Relaxed structures from a DFT study of an adlayer of EtCp on Ni-terminated δ-Ni2Si(100) (axes b < a < c)

They can include metastable forms and reference structures, such as a clean host or a free molecule. Learned potentials proposed many of the starting structures, and made any amorphous part.

A slab (C7H9Ni72Si36), relaxed in rev-vdW-DF2 with the first 48 atoms held:
124
Lattice="13.1821 0 0 -5.6624 11.904 0 0 0 27.5" pbc="T T F"
Ni -0.02 1.707 6
Ni 10.021 3.691 6
Ni 6.881 5.675 6
Ni 3.74 7.659 6
Ni 0.599 9.643 6
Ni -2.542 11.627 6
Ni 4.464 1.849 6.646
Ni 1.323 3.833 6.646
Ni -1.818 5.817 6.646
Ni 8.223 7.801 6.646
Ni 5.083 9.785 6.646
Ni 1.942 11.769 6.646
Si 8.826 1.8 6.872
Si 5.686 3.784 6.872
Si 2.545 5.768 6.872
Si -0.596 7.752 6.872
Si -3.737 9.736 6.872
Si 6.305 11.72 6.872
Si 2.235 1.8 7.232
Si -0.905 3.784 7.232
Si 9.136 5.768 7.232
Si 5.995 7.752 7.232
Si 2.854 9.736 7.232
Si -0.286 11.72 7.232
Ni 11.055 1.849 7.459
Ni 7.914 3.833 7.459
Ni 4.773 5.817 7.459
Ni 1.632 7.801 7.459
Ni -1.508 9.785 7.459
Ni -4.649 11.769 7.459
Ni 6.571 1.707 8.104
Ni 3.43 3.691 8.104
Ni 0.289 5.675 8.104
Ni -2.851 7.659 8.104
Ni 7.19 9.643 8.104
Ni 4.049 11.627 8.104
Ni 3.47 0.277 8.508
Ni 0.33 2.261 8.508
Ni 10.371 4.245 8.508
Ni 7.23 6.229 8.508
Ni 4.09 8.213 8.508
Ni 0.949 10.197 8.508
Ni 12.169 0.135 9.154
Ni 9.028 2.119 9.154
Ni 5.887 4.103 9.154
Ni 2.747 6.087 9.154
Ni -0.394 8.071 9.154
Ni -3.535 10.055 9.154
Si 4.66 2.161 9.246
Si 7.821 0.178 9.351
Si 1.513 4.162 9.351
Si -1.617 6.139 9.361
Si 8.428 8.124 9.358
Si 5.288 10.105 9.361
Si 1.188 0.145 9.792
Si 11.232 2.128 9.788
Si 8.101 4.111 9.783
Si 4.944 6.106 9.783
Si 1.808 8.08 9.788
Si -1.331 10.062 9.791
Ni 5.569 0.103 9.87
Ni 2.412 2.097 9.873
Ni -0.725 4.072 9.932
Ni 9.317 6.059 9.931
Ni 6.181 8.041 9.931
Ni 3.038 10.023 9.932
Ni 10.036 0.233 10.537
Ni 0.61 6.188 10.537
Ni -2.523 8.178 10.543
Ni 7.52 10.166 10.545
Ni 6.926 2.188 10.571
Ni 3.711 4.219 10.57
Ni 0.01 1.757 11.049
Ni 10.051 3.733 11.044
Ni 6.901 5.707 11.047
Ni 3.766 7.707 11.043
Ni 0.634 9.692 11.047
Ni -2.508 11.68 11.055
Ni 4.451 1.828 11.44
Ni 1.335 3.796 11.594
Ni -1.836 5.788 11.591
Ni 8.209 7.778 11.587
Ni 5.066 9.758 11.591
Ni 1.902 11.765 11.595
Si 5.657 3.74 11.952
Si 2.247 1.787 12.178
Ni 11.025 1.813 12.212
Ni 7.91 3.798 12.235
Ni 4.743 5.8 12.231
Ni 1.613 7.759 12.212
Ni -1.529 9.757 12.222
Ni -4.661 11.739 12.232
Si -0.306 11.722 12.17
Si 8.755 1.702 12.286
Si -0.909 3.758 12.257
Si 2.488 5.66 12.287
Si 9.121 5.752 12.26
Si -0.648 7.67 12.311
Si 5.988 7.732 12.26
Si -3.792 9.647 12.316
Si 2.833 9.722 12.258
Si 6.257 11.637 12.311
Ni 0.262 5.624 12.9
Ni -2.88 7.612 12.912
Ni 7.161 9.597 12.914
Ni 4.016 11.581 12.9
Ni 6.449 1.77 13.005
Ni 3.541 3.607 13.003
H 3.072 0.08 14.391
C 6.112 3.071 14.676
C 4.846 3.851 14.677
H 7.062 3.538 14.938
H 4.836 4.908 14.946
C 5.769 1.71 14.968
C 3.786 2.929 14.958
C 4.346 1.613 15.092
H -0.518 10.79 15.18
H 6.461 0.947 15.33
H 2.795 3.195 15.334
C 3.561 0.38 15.35
C -1.306 11.095 15.886
H 2.715 0.624 16.017
H -1.966 10.227 16.029
H -0.832 11.329 16.851

A slab (C7H9Ni72Si36), relaxed in rev-vdW-DF2 with the first 48 atoms held:
124
Lattice="13.1821 0 0 -5.6624 11.904 0 0 0 27.5" pbc="T T F"
Ni -0.02 1.707 6
Ni 10.021 3.691 6
Ni 6.881 5.675 6
Ni 3.74 7.659 6
Ni 0.599 9.643 6
Ni -2.542 11.627 6
Ni 4.464 1.849 6.646
Ni 1.323 3.833 6.646
Ni -1.818 5.817 6.646
Ni 8.223 7.801 6.646
Ni 5.083 9.785 6.646
Ni 1.942 11.769 6.646
Si 8.826 1.8 6.872
Si 5.686 3.784 6.872
Si 2.545 5.768 6.872
Si -0.596 7.752 6.872
Si -3.737 9.736 6.872
Si 6.305 11.72 6.872
Si 2.235 1.8 7.232
Si -0.905 3.784 7.232
Si 9.136 5.768 7.232
Si 5.995 7.752 7.232
Si 2.854 9.736 7.232
Si -0.286 11.72 7.232
Ni 11.055 1.849 7.459
Ni 7.914 3.833 7.459
Ni 4.773 5.817 7.459
Ni 1.632 7.801 7.459
Ni -1.508 9.785 7.459
Ni -4.649 11.769 7.459
Ni 6.571 1.707 8.104
Ni 3.43 3.691 8.104
Ni 0.289 5.675 8.104
Ni -2.851 7.659 8.104
Ni 7.19 9.643 8.104
Ni 4.049 11.627 8.104
Ni 3.47 0.277 8.508
Ni 0.33 2.261 8.508
Ni 10.371 4.245 8.508
Ni 7.23 6.229 8.508
Ni 4.09 8.213 8.508
Ni 0.949 10.197 8.508
Ni 12.169 0.135 9.154
Ni 9.028 2.119 9.154
Ni 5.887 4.103 9.154
Ni 2.747 6.087 9.154
Ni -0.394 8.071 9.154
Ni -3.535 10.055 9.154
Si 4.66 2.161 9.246
Si 7.821 0.178 9.351
Si 1.512 4.162 9.351
Si -1.617 6.139 9.361
Si 8.428 8.124 9.358
Si 5.288 10.105 9.361
Si 1.188 0.145 9.792
Si 11.232 2.128 9.788
Si 8.101 4.111 9.783
Si 4.944 6.106 9.783
Si 1.808 8.081 9.788
Si -1.331 10.063 9.791
Ni 5.569 0.104 9.871
Ni 2.412 2.097 9.874
Ni -0.725 4.073 9.932
Ni 9.317 6.059 9.931
Ni 6.182 8.041 9.931
Ni 3.038 10.023 9.932
Ni 10.036 0.233 10.537
Ni 0.611 6.188 10.537
Ni -2.522 8.179 10.543
Ni 7.52 10.166 10.545
Ni 6.927 2.189 10.57
Ni 3.711 4.219 10.569
Ni 0.01 1.757 11.049
Ni 10.052 3.734 11.044
Ni 6.902 5.708 11.047
Ni 3.766 7.707 11.043
Ni 0.634 9.693 11.047
Ni -2.507 11.681 11.056
Ni 4.452 1.829 11.441
Ni 1.336 3.796 11.595
Ni -1.835 5.789 11.591
Ni 8.21 7.779 11.587
Ni 5.066 9.758 11.591
Ni 1.902 11.766 11.595
Si 5.657 3.741 11.948
Si 2.248 1.788 12.18
Ni 11.026 1.813 12.212
Ni 7.91 3.799 12.235
Ni 4.743 5.801 12.231
Ni 1.613 7.76 12.212
Ni -1.529 9.758 12.223
Ni -4.66 11.74 12.232
Si -0.305 11.724 12.172
Si 8.756 1.703 12.284
Si -0.909 3.758 12.258
Si 2.488 5.662 12.285
Si 9.122 5.752 12.26
Si -0.648 7.671 12.312
Si 5.988 7.733 12.259
Si -3.791 9.648 12.317
Si 2.834 9.723 12.258
Si 6.257 11.638 12.312
Ni 0.263 5.625 12.9
Ni -2.879 7.613 12.913
Ni 7.161 9.598 12.914
Ni 4.017 11.582 12.9
Ni 6.451 1.772 13.004
Ni 3.541 3.61 13.002
H 3.091 0.09 14.412
C 6.123 3.092 14.666
C 4.855 3.869 14.668
H 7.073 3.563 14.921
H 4.844 4.927 14.933
C 5.785 1.732 14.969
C 3.798 2.946 14.959
C 4.362 1.632 15.099
H -0.492 10.813 15.2
H 6.48 0.973 15.334
H 2.808 3.212 15.337
C 3.582 0.397 15.367
C -1.278 11.119 15.907
H 2.739 0.643 16.037
H -1.934 10.251 16.059
H -0.801 11.363 16.868

A slab (C7H9Ni72Si36), relaxed in rev-vdW-DF2 with the first 48 atoms held:
124
Lattice="13.1821 0 0 -5.6624 11.904 0 0 0 27.5" pbc="T T F"
Ni -0.02 1.707 6
Ni 10.021 3.691 6
Ni 6.881 5.675 6
Ni 3.74 7.659 6
Ni 0.599 9.643 6
Ni -2.542 11.627 6
Ni 4.464 1.849 6.646
Ni 1.323 3.833 6.646
Ni -1.818 5.817 6.646
Ni 8.223 7.801 6.646
Ni 5.083 9.785 6.646
Ni 1.942 11.769 6.646
Si 8.826 1.8 6.872
Si 5.686 3.784 6.872
Si 2.545 5.768 6.872
Si -0.596 7.752 6.872
Si -3.737 9.736 6.872
Si 6.305 11.72 6.872
Si 2.235 1.8 7.232
Si -0.905 3.784 7.232
Si 9.136 5.768 7.232
Si 5.995 7.752 7.232
Si 2.854 9.736 7.232
Si -0.286 11.72 7.232
Ni 11.055 1.849 7.459
Ni 7.914 3.833 7.459
Ni 4.773 5.817 7.459
Ni 1.632 7.801 7.459
Ni -1.508 9.785 7.459
Ni -4.649 11.769 7.459
Ni 6.571 1.707 8.104
Ni 3.43 3.691 8.104
Ni 0.289 5.675 8.104
Ni -2.851 7.659 8.104
Ni 7.19 9.643 8.104
Ni 4.049 11.627 8.104
Ni 3.47 0.277 8.508
Ni 0.33 2.261 8.508
Ni 10.371 4.245 8.508
Ni 7.23 6.229 8.508
Ni 4.09 8.213 8.508
Ni 0.949 10.197 8.508
Ni 12.169 0.135 9.154
Ni 9.028 2.119 9.154
Ni 5.887 4.103 9.154
Ni 2.747 6.087 9.154
Ni -0.394 8.071 9.154
Ni -3.535 10.055 9.154
Si 5.278 10.095 9.242
Si 7.795 0.193 9.355
Si 4.664 2.171 9.359
Si 1.528 4.156 9.358
Si -1.614 6.138 9.359
Si 8.438 8.114 9.355
Si 1.2 0.144 9.776
Si 11.226 2.137 9.776
Si 8.09 4.11 9.787
Si 4.95 6.094 9.792
Si 1.806 8.08 9.791
Si -1.334 10.063 9.788
Ni 5.556 0.104 9.927
Ni 2.416 2.093 9.932
Ni -0.718 4.074 9.926
Ni 9.318 6.054 9.929
Ni 6.186 8.039 9.883
Ni 3.032 10.031 9.882
Ni 6.892 2.218 10.536
Ni 3.76 4.211 10.545
Ni 0.617 6.196 10.544
Ni -2.529 8.168 10.537
Ni 9.986 0.251 10.584
Ni 7.55 10.119 10.58
Ni 0.008 1.756 11.047
Ni 10.054 3.753 11.033
Ni 6.914 5.707 11.05
Ni -2.497 11.683 11.032
Ni 3.773 7.712 11.057
Ni 0.613 9.686 11.05
Ni 5.079 9.778 11.434
Ni 4.451 1.828 11.589
Ni 1.318 3.822 11.591
Ni -1.833 5.796 11.588
Ni 8.173 7.783 11.6
Ni 1.944 11.714 11.599
Si 6.298 11.706 11.923
Ni 11.014 1.843 12.205
Ni 7.91 3.778 12.215
Ni 4.752 5.788 12.227
Si 5.964 7.747 12.183
Ni 1.614 7.769 12.227
Si 2.863 9.703 12.182
Ni -1.557 9.757 12.215
Ni -4.634 11.734 12.2
Si 8.765 1.67 12.269
Si 2.229 1.793 12.263
Si 5.644 3.706 12.309
Si -0.907 3.774 12.25
Si 2.495 5.689 12.328
Si 9.115 5.751 12.258
Si -0.649 7.679 12.309
Si -3.829 9.627 12.28
Si -0.294 11.694 12.257
Ni 6.546 1.652 12.898
Ni 3.41 3.649 12.917
Ni 0.259 5.637 12.915
Ni -2.89 7.613 12.899
Ni 7.007 9.703 13.002
Ni 4.176 11.474 13.004
H 0.18 1.355 14.592
C 5.813 9.533 14.714
C 4.539 10.294 14.708
H 11.179 2.589 14.976
H 5.836 8.487 15.021
H 3.603 9.817 15
C 6.86 10.472 14.985
C 4.865 11.66 14.998
C 6.282 11.777 15.132
H 9.819 0.518 15.326
H 7.866 10.221 15.327
C -0.471 1.113 15.457
C 11.857 2.328 15.807
H -0.691 3.204 16
H 0.23 0.885 16.28
H 11.243 2.147 16.702

A slab (C7H9Ni72Si36), relaxed in rev-vdW-DF2 with the first 48 atoms held:
124
Lattice="13.1821 0 0 -5.6624 11.904 0 0 0 27.5" pbc="T T F"
Ni -0.02 1.707 6
Ni 10.021 3.691 6
Ni 6.881 5.675 6
Ni 3.74 7.659 6
Ni 0.599 9.643 6
Ni -2.542 11.627 6
Ni 4.464 1.849 6.646
Ni 1.323 3.833 6.646
Ni -1.818 5.817 6.646
Ni 8.223 7.801 6.646
Ni 5.083 9.785 6.646
Ni 1.942 11.769 6.646
Si 8.826 1.8 6.872
Si 5.686 3.784 6.872
Si 2.545 5.768 6.872
Si -0.596 7.752 6.872
Si -3.737 9.736 6.872
Si 6.305 11.72 6.872
Si 2.235 1.8 7.232
Si -0.905 3.784 7.232
Si 9.136 5.768 7.232
Si 5.995 7.752 7.232
Si 2.854 9.736 7.232
Si -0.286 11.72 7.232
Ni 11.055 1.849 7.459
Ni 7.914 3.833 7.459
Ni 4.773 5.817 7.459
Ni 1.632 7.801 7.459
Ni -1.508 9.785 7.459
Ni -4.649 11.769 7.459
Ni 6.571 1.707 8.104
Ni 3.43 3.691 8.104
Ni 0.289 5.675 8.104
Ni -2.851 7.659 8.104
Ni 7.19 9.643 8.104
Ni 4.049 11.627 8.104
Ni 3.47 0.277 8.508
Ni 0.33 2.261 8.508
Ni 10.371 4.245 8.508
Ni 7.23 6.229 8.508
Ni 4.09 8.213 8.508
Ni 0.949 10.197 8.508
Ni 12.169 0.135 9.154
Ni 9.028 2.119 9.154
Ni 5.887 4.103 9.154
Ni 2.747 6.087 9.154
Ni -0.394 8.071 9.154
Ni -3.535 10.055 9.154
Si 7.811 0.184 9.329
Si 4.665 2.17 9.309
Si 1.514 4.155 9.34
Si -1.618 6.143 9.365
Si 8.43 8.123 9.366
Si 5.29 10.098 9.358
Si 8.11 4.143 9.698
Si 1.192 0.139 9.79
Si 11.231 2.142 9.785
Si 4.961 6.098 9.788
Si 1.804 8.084 9.789
Si -1.323 10.077 9.787
Ni 5.579 0.132 9.916
Ni 2.419 2.089 9.902
Ni -0.732 4.074 9.93
Ni 9.32 6.059 9.948
Ni 6.182 8.031 9.934
Ni 3.037 10.023 9.916
Ni 10.06 0.211 10.513
Ni 3.72 4.211 10.54
Ni 0.606 6.192 10.535
Ni -2.523 8.178 10.536
Ni 7.518 10.149 10.539
Ni 6.975 2.333 10.682
Ni 0.025 1.75 11.033
Ni 3.763 7.718 11.033
Ni 0.634 9.715 11.049
Ni -2.493 11.685 11.045
Ni 9.921 3.708 11.077
Ni 6.944 5.583 11.087
Ni 4.488 1.825 11.533
Ni 1.297 3.799 11.569
Ni -1.852 5.758 11.59
Ni 8.189 7.745 11.591
Ni 5.066 9.752 11.591
Ni 1.906 11.79 11.559
Si 8.791 1.767 12.102
Si 5.655 3.737 12.079
Si 2.241 1.773 12.217
Ni 11.053 1.801 12.167
Si 2.474 5.688 12.25
Ni 4.736 5.803 12.186
Ni 1.598 7.779 12.207
Ni -1.532 9.746 12.21
Si 2.829 9.74 12.242
Ni -4.656 11.722 12.209
Si -0.306 11.703 12.249
Si -0.928 3.749 12.261
Si 9.112 5.728 12.272
Si -0.662 7.653 12.303
Si 5.982 7.719 12.264
Si -3.794 9.63 12.303
Si 6.265 11.622 12.314
Ni 7.904 3.826 12.764
Ni 3.419 3.636 12.881
Ni 0.254 5.618 12.895
Ni -2.886 7.599 12.9
Ni 7.163 9.582 12.908
Ni 4.01 11.617 12.851
Ni 6.508 1.663 13.068
C 8.431 2.967 14.663
H 9.519 2.967 14.732
H 3.562 3.182 14.68
H 5.086 5.337 14.679
C 7.602 1.77 14.846
C 7.59 4.107 14.862
H 7.931 5.127 15.043
H 8.002 0.784 15.081
C 6.272 2.212 15.135
C 6.265 3.643 15.154
H 5.458 1.579 15.486
C 5.122 4.543 15.46
C 3.762 3.864 15.557
H 2.945 4.592 15.63
H 3.696 3.181 16.419
H 5.336 5.082 16.403

A slab (C14H18Ni72Si36), relaxed in rev-vdW-DF2 with the first 48 atoms held:
140
Lattice="13.1821 0 0 -5.6624 11.904 0 0 0 27.5" pbc="T T F"
Ni -0.02 1.707 6
Ni 10.021 3.691 6
Ni 6.881 5.675 6
Ni 3.74 7.659 6
Ni 0.599 9.643 6
Ni -2.542 11.627 6
Ni 4.464 1.849 6.646
Ni 1.323 3.833 6.646
Ni -1.818 5.817 6.646
Ni 8.223 7.801 6.646
Ni 5.083 9.785 6.646
Ni 1.942 11.769 6.646
Si 8.826 1.8 6.872
Si 5.686 3.784 6.872
Si 2.545 5.768 6.872
Si -0.596 7.752 6.872
Si -3.737 9.736 6.872
Si 6.305 11.72 6.872
Si 2.235 1.8 7.232
Si -0.905 3.784 7.232
Si 9.136 5.768 7.232
Si 5.995 7.752 7.232
Si 2.854 9.736 7.232
Si -0.286 11.72 7.232
Ni 11.055 1.849 7.459
Ni 7.914 3.833 7.459
Ni 4.773 5.817 7.459
Ni 1.632 7.801 7.459
Ni -1.508 9.785 7.459
Ni -4.649 11.769 7.459
Ni 6.571 1.707 8.104
Ni 3.43 3.691 8.104
Ni 0.289 5.675 8.104
Ni -2.851 7.659 8.104
Ni 7.19 9.643 8.104
Ni 4.049 11.627 8.104
Ni 3.47 0.277 8.508
Ni 0.33 2.261 8.508
Ni 10.371 4.245 8.508
Ni 7.23 6.229 8.508
Ni 4.09 8.213 8.508
Ni 0.949 10.197 8.508
Ni 12.169 0.135 9.154
Ni 9.028 2.119 9.154
Ni 5.887 4.103 9.154
Ni 2.747 6.087 9.154
Ni -0.394 8.071 9.154
Ni -3.535 10.055 9.154
Si 1.522 4.144 9.254
Si -1.615 6.138 9.34
Si 8.418 8.115 9.254
Si 7.808 0.187 9.369
Si 4.681 2.164 9.359
Si 5.274 10.117 9.359
Si 1.185 0.153 9.782
Si 11.228 2.129 9.791
Si 8.092 4.11 9.792
Si 4.96 6.096 9.783
Si 1.805 8.089 9.781
Si -1.322 10.065 9.781
Ni 5.559 0.105 9.941
Ni 2.431 2.087 9.883
Ni -0.727 4.08 9.873
Ni 9.327 6.057 9.873
Ni 6.171 8.052 9.883
Ni 3.037 10.025 9.941
Ni 10.038 0.243 10.543
Ni 6.9 2.225 10.543
Ni 3.793 4.181 10.58
Ni 0.573 6.2 10.571
Ni -2.499 8.141 10.571
Ni 7.476 10.181 10.58
Ni 0.626 9.686 11.046
Ni 0.01 1.766 11.056
Ni 10.057 3.749 11.056
Ni 6.92 5.728 11.057
Ni 3.762 7.699 11.053
Ni -2.516 11.665 11.053
Ni 1.307 3.817 11.452
Ni 8.216 7.781 11.452
Ni 4.428 1.852 11.605
Ni -1.822 5.812 11.602
Ni 5.101 9.754 11.604
Ni 1.928 11.747 11.599
Si 2.523 5.728 11.956
Si -3.763 9.7 11.955
Si 2.224 1.812 12.19
Ni 11.045 1.815 12.23
Si -0.903 3.784 12.171
Ni 7.887 3.81 12.231
Ni 4.783 5.793 12.243
Si 9.134 5.77 12.172
Si 6.011 7.747 12.19
Ni 1.602 7.787 12.239
Ni -1.509 9.752 12.239
Ni -4.676 11.768 12.243
Si 8.78 1.726 12.322
Si 5.612 3.686 12.308
Si -0.662 7.647 12.261
Si 2.858 9.718 12.268
Si 6.248 11.612 12.306
Si -0.304 11.715 12.268
Ni 6.543 1.667 12.912
Ni 4.025 11.585 12.911
Ni 3.305 3.765 13.018
Ni 0.391 5.607 13.004
Ni -2.957 7.723 13.004
Ni 7.31 9.564 13.017
H 0.252 1.879 14.405
H 6.913 6.007 14.412
C 2.956 5.052 14.687
C 1.72 5.876 14.676
C -3.283 9.043 14.673
C -4.557 9.809 14.683
H 1.746 6.938 14.923
H -2.335 9.522 14.919
H -4.575 10.867 14.95
C 2.561 3.705 14.976
C 0.626 4.998 14.977
H 3.92 5.487 14.957
C -3.609 7.68 14.977
C 7.577 8.876 14.976
C 1.132 3.666 15.112
C 8.153 7.568 15.114
H 11.503 3.275 15.201
H 9 4.86 15.21
H -0.357 5.311 15.334
H -2.904 6.926 15.335
C 0.331 2.441 15.367
H 3.217 2.916 15.351
C 7.388 6.321 15.373
H 6.584 9.133 15.352
C -1.079 2.68 15.908
C 8.207 5.151 15.917
H 11.579 1.724 16.049
H 0.901 1.77 16.035
H 6.538 6.552 16.04
H 7.567 4.269 16.062
H -1.056 3.209 16.873
H 8.675 5.4 16.881

A slab (C14H18Ni72Si36), relaxed in rev-vdW-DF2 with the first 48 atoms held:
140
Lattice="13.1821 0 0 -5.6624 11.904 0 0 0 27.5" pbc="T T F"
Ni -0.02 1.707 6
Ni 10.021 3.691 6
Ni 6.881 5.675 6
Ni 3.74 7.659 6
Ni 0.599 9.643 6
Ni -2.542 11.627 6
Ni 4.464 1.849 6.646
Ni 1.323 3.833 6.646
Ni -1.818 5.817 6.646
Ni 8.223 7.801 6.646
Ni 5.083 9.785 6.646
Ni 1.942 11.769 6.646
Si 8.826 1.8 6.872
Si 5.686 3.784 6.872
Si 2.545 5.768 6.872
Si -0.596 7.752 6.872
Si -3.737 9.736 6.872
Si 6.305 11.72 6.872
Si 2.235 1.8 7.232
Si -0.905 3.784 7.232
Si 9.136 5.768 7.232
Si 5.995 7.752 7.232
Si 2.854 9.736 7.232
Si -0.286 11.72 7.232
Ni 11.055 1.849 7.459
Ni 7.914 3.833 7.459
Ni 4.773 5.817 7.459
Ni 1.632 7.801 7.459
Ni -1.508 9.785 7.459
Ni -4.649 11.769 7.459
Ni 6.571 1.707 8.104
Ni 3.43 3.691 8.104
Ni 0.289 5.675 8.104
Ni -2.851 7.659 8.104
Ni 7.19 9.643 8.104
Ni 4.049 11.627 8.104
Ni 3.47 0.277 8.508
Ni 0.33 2.261 8.508
Ni 10.371 4.245 8.508
Ni 7.23 6.229 8.508
Ni 4.09 8.213 8.508
Ni 0.949 10.197 8.508
Ni 12.169 0.135 9.154
Ni 9.028 2.119 9.154
Ni 5.887 4.103 9.154
Ni 2.747 6.087 9.154
Ni -0.394 8.071 9.154
Ni -3.535 10.055 9.154
Si 7.809 0.183 9.345
Si 4.659 2.163 9.253
Si 5.28 10.094 9.251
Si 1.515 4.165 9.358
Si -1.616 6.139 9.365
Si 8.439 8.116 9.361
Si 1.199 0.145 9.776
Si 11.227 2.137 9.774
Si 8.099 4.109 9.782
Si 4.944 6.103 9.784
Si 1.806 8.079 9.792
Si -1.332 10.06 9.79
Ni 5.566 0.103 9.869
Ni 2.412 2.101 9.882
Ni -0.721 4.075 9.935
Ni 9.317 6.056 9.938
Ni 6.189 8.04 9.892
Ni 3.034 10.029 9.887
Ni 0.616 6.196 10.544
Ni -2.524 8.176 10.542
Ni 9.989 0.247 10.584
Ni 6.922 2.184 10.571
Ni 3.719 4.226 10.583
Ni 7.557 10.128 10.59
Ni 10.053 3.749 11.036
Ni -2.49 11.691 11.043
Ni 0.012 1.763 11.051
Ni 6.906 5.697 11.055
Ni 3.77 7.715 11.063
Ni 0.621 9.692 11.057
Ni 5.078 9.782 11.446
Ni 4.459 1.832 11.45
Ni 1.347 3.814 11.606
Ni -1.831 5.8 11.595
Ni 8.178 7.789 11.607
Ni 1.93 11.747 11.607
Si 6.305 11.711 11.928
Si 5.665 3.742 11.97
Si 8.756 1.675 12.245
Si 2.256 1.804 12.188
Ni 11.014 1.845 12.206
Ni 7.925 3.786 12.242
Ni 4.748 5.807 12.248
Ni 1.619 7.766 12.237
Si 5.972 7.751 12.192
Si 2.852 9.717 12.184
Ni -1.552 9.769 12.232
Ni -4.622 11.742 12.216
Si -0.291 11.72 12.169
Si -0.897 3.776 12.258
Si 2.494 5.669 12.315
Si 9.118 5.759 12.268
Si -0.646 7.685 12.319
Si -3.827 9.627 12.292
Ni 0.264 5.639 12.914
Ni -2.885 7.619 12.908
Ni 6.467 1.759 13.005
Ni 3.55 3.609 13.022
Ni 7.009 9.711 13.013
Ni 4.169 11.486 13.003
H 3.093 0.058 14.403
H 0.181 1.379 14.585
C 6.128 3.056 14.683
C 4.86 3.832 14.694
C 5.809 9.558 14.723
C 4.538 10.325 14.713
H 7.078 3.526 14.94
C 5.79 1.693 14.974
H 11.194 2.616 15.001
C 3.804 2.906 14.977
H 4.848 4.888 14.967
H 5.826 8.512 15.029
H 3.601 9.851 15.008
C 6.859 10.492 14.998
C 4.872 11.69 15.003
C 4.368 1.592 15.107
C 6.288 11.8 15.143
H -0.488 10.772 15.169
H 9.829 0.555 15.322
H 6.486 0.929 15.327
H 7.864 10.235 15.338
C 3.588 0.354 15.361
H 2.812 3.169 15.353
C -0.457 1.134 15.459
C 11.878 2.35 15.824
C -1.271 11.068 15.883
H 2.75 0.592 16.04
H -0.667 3.226 16.014
H -1.925 10.195 16.024
H 0.252 0.903 16.276
H 11.273 2.166 16.725
H -0.792 11.298 16.847

A slab (C14H18Ni72Si36), relaxed in rev-vdW-DF2 with the first 48 atoms held:
140
Lattice="13.1821 0 0 -5.6624 11.904 0 0 0 27.5" pbc="T T F"
Ni -0.02 1.707 6
Ni 10.021 3.691 6
Ni 6.881 5.675 6
Ni 3.74 7.659 6
Ni 0.599 9.643 6
Ni -2.542 11.627 6
Ni 4.464 1.849 6.646
Ni 1.323 3.833 6.646
Ni -1.818 5.817 6.646
Ni 8.223 7.801 6.646
Ni 5.083 9.785 6.646
Ni 1.942 11.769 6.646
Si 8.826 1.8 6.872
Si 5.686 3.784 6.872
Si 2.545 5.768 6.872
Si -0.596 7.752 6.872
Si -3.737 9.736 6.872
Si 6.305 11.72 6.872
Si 2.235 1.8 7.232
Si -0.905 3.784 7.232
Si 9.136 5.768 7.232
Si 5.995 7.752 7.232
Si 2.854 9.736 7.232
Si -0.286 11.72 7.232
Ni 11.055 1.849 7.459
Ni 7.914 3.833 7.459
Ni 4.773 5.817 7.459
Ni 1.632 7.801 7.459
Ni -1.508 9.785 7.459
Ni -4.649 11.769 7.459
Ni 6.571 1.707 8.104
Ni 3.43 3.691 8.104
Ni 0.289 5.675 8.104
Ni -2.851 7.659 8.104
Ni 7.19 9.643 8.104
Ni 4.049 11.627 8.104
Ni 3.47 0.277 8.508
Ni 0.33 2.261 8.508
Ni 10.371 4.245 8.508
Ni 7.23 6.229 8.508
Ni 4.09 8.213 8.508
Ni 0.949 10.197 8.508
Ni 12.169 0.135 9.154
Ni 9.028 2.119 9.154
Ni 5.887 4.103 9.154
Ni 2.747 6.087 9.154
Ni -0.394 8.071 9.154
Ni -3.535 10.055 9.154
Si 7.809 0.183 9.344
Si 4.659 2.163 9.253
Si 5.28 10.094 9.251
Si 1.515 4.165 9.359
Si -1.616 6.139 9.366
Si 8.439 8.116 9.361
Si 1.199 0.145 9.776
Si 11.227 2.137 9.773
Si 8.1 4.109 9.782
Si 4.944 6.103 9.784
Si 1.805 8.079 9.792
Si -1.332 10.06 9.79
Ni 5.566 0.103 9.869
Ni 2.412 2.101 9.882
Ni -0.721 4.075 9.936
Ni 9.317 6.056 9.938
Ni 6.189 8.04 9.892
Ni 3.034 10.029 9.887
Ni 0.616 6.196 10.544
Ni -2.524 8.176 10.542
Ni 9.989 0.247 10.583
Ni 6.922 2.184 10.57
Ni 3.719 4.226 10.583
Ni 7.557 10.128 10.59
Ni 10.053 3.75 11.036
Ni -2.49 11.691 11.043
Ni 0.012 1.763 11.052
Ni 6.906 5.697 11.055
Ni 3.77 7.715 11.063
Ni 0.621 9.691 11.058
Ni 4.46 1.832 11.45
Ni 5.078 9.782 11.445
Ni 1.348 3.814 11.607
Ni -1.831 5.801 11.596
Ni 8.178 7.789 11.607
Ni 1.93 11.747 11.606
Si 6.305 11.711 11.928
Si 5.665 3.742 11.969
Si 8.756 1.675 12.243
Si 2.257 1.803 12.189
Ni 11.014 1.845 12.205
Ni 7.925 3.786 12.242
Ni 4.748 5.807 12.248
Ni 1.619 7.766 12.237
Si 5.971 7.751 12.191
Si 2.852 9.717 12.183
Ni -1.553 9.769 12.232
Ni -4.622 11.742 12.216
Si -0.291 11.72 12.168
Si -0.897 3.776 12.258
Si 2.494 5.669 12.317
Si 9.118 5.759 12.268
Si -0.646 7.686 12.319
Si -3.828 9.626 12.294
Ni 0.264 5.639 12.914
Ni -2.885 7.618 12.909
Ni 6.469 1.759 13.004
Ni 3.552 3.609 13.022
Ni 7.007 9.71 13.013
Ni 4.169 11.488 13.002
H 3.107 0.053 14.403
H 0.189 1.362 14.575
C 6.133 3.06 14.68
C 4.864 3.832 14.693
C 5.798 9.555 14.721
C 4.531 10.329 14.712
H 7.083 3.532 14.935
C 5.799 1.695 14.973
H 11.214 2.614 14.996
C 3.81 2.904 14.976
H 4.849 4.888 14.967
H 5.807 8.507 15.024
H 3.592 9.861 15.008
C 6.853 10.481 14.998
C 4.874 11.692 15.002
C 4.378 1.591 15.106
C 6.291 11.792 15.142
H -0.47 10.772 15.165
H 9.836 0.562 15.32
H 6.498 0.934 15.326
H 7.856 10.217 15.34
C 3.602 0.35 15.36
H 2.818 3.164 15.354
C -0.446 1.123 15.453
C 11.897 2.345 15.819
C -1.253 11.066 15.881
H 2.764 0.585 16.041
H -0.642 3.216 16.007
H -1.904 10.192 16.022
H 0.266 0.889 16.267
H 11.292 2.164 16.721
H -0.772 11.297 16.844
